Relaxed structures from a DFT study of gaseous TiF(OH)2; name: fluorodihydroxotitanium

They can include metastable forms and fragments. An ion may have rearranged or come apart. Learned potentials proposed many of the starting structures.

The neutral form of TiF(OH)2 (1 F, 2 H, 2 O and 1 Ti atoms, doublet), relaxed in ωB97X-D3(BJ):
6
pbc="F F F"
Ti -0.362 0.314 0.101
F -1.684 1.491 0.415
O 0.212 -0.723 1.45
H 0.706 -1.363 1.957
O 0.354 0.199 -1.538
H 0.775 0.082 -2.385

The cation of TiF(OH)2 (1 F, 2 H, 2 O and 1 Ti atoms, charge +1, singlet), relaxed in ωB97X-D3(BJ):
6
pbc="F F F"
Ti -0.637 -0.059 0.038
F -1.644 1.306 0.313
O 0.316 -0.514 1.385
H 1.058 -0.701 1.975
O 0.152 -0.058 -1.479
H 0.754 0.026 -2.23

The anion of TiF(OH)2 (1 F, 2 H, 2 O and 1 Ti atoms, charge -1, singlet), relaxed in ωB97X-D3(BJ):
6
pbc="F F F"
Ti -0.457 0.116 0.036
F -1.916 1.204 0.385
O 0.192 -1.069 1.368
H 0.966 -0.74 1.837
O 0.218 -0.026 -1.731
H 0.998 0.515 -1.895
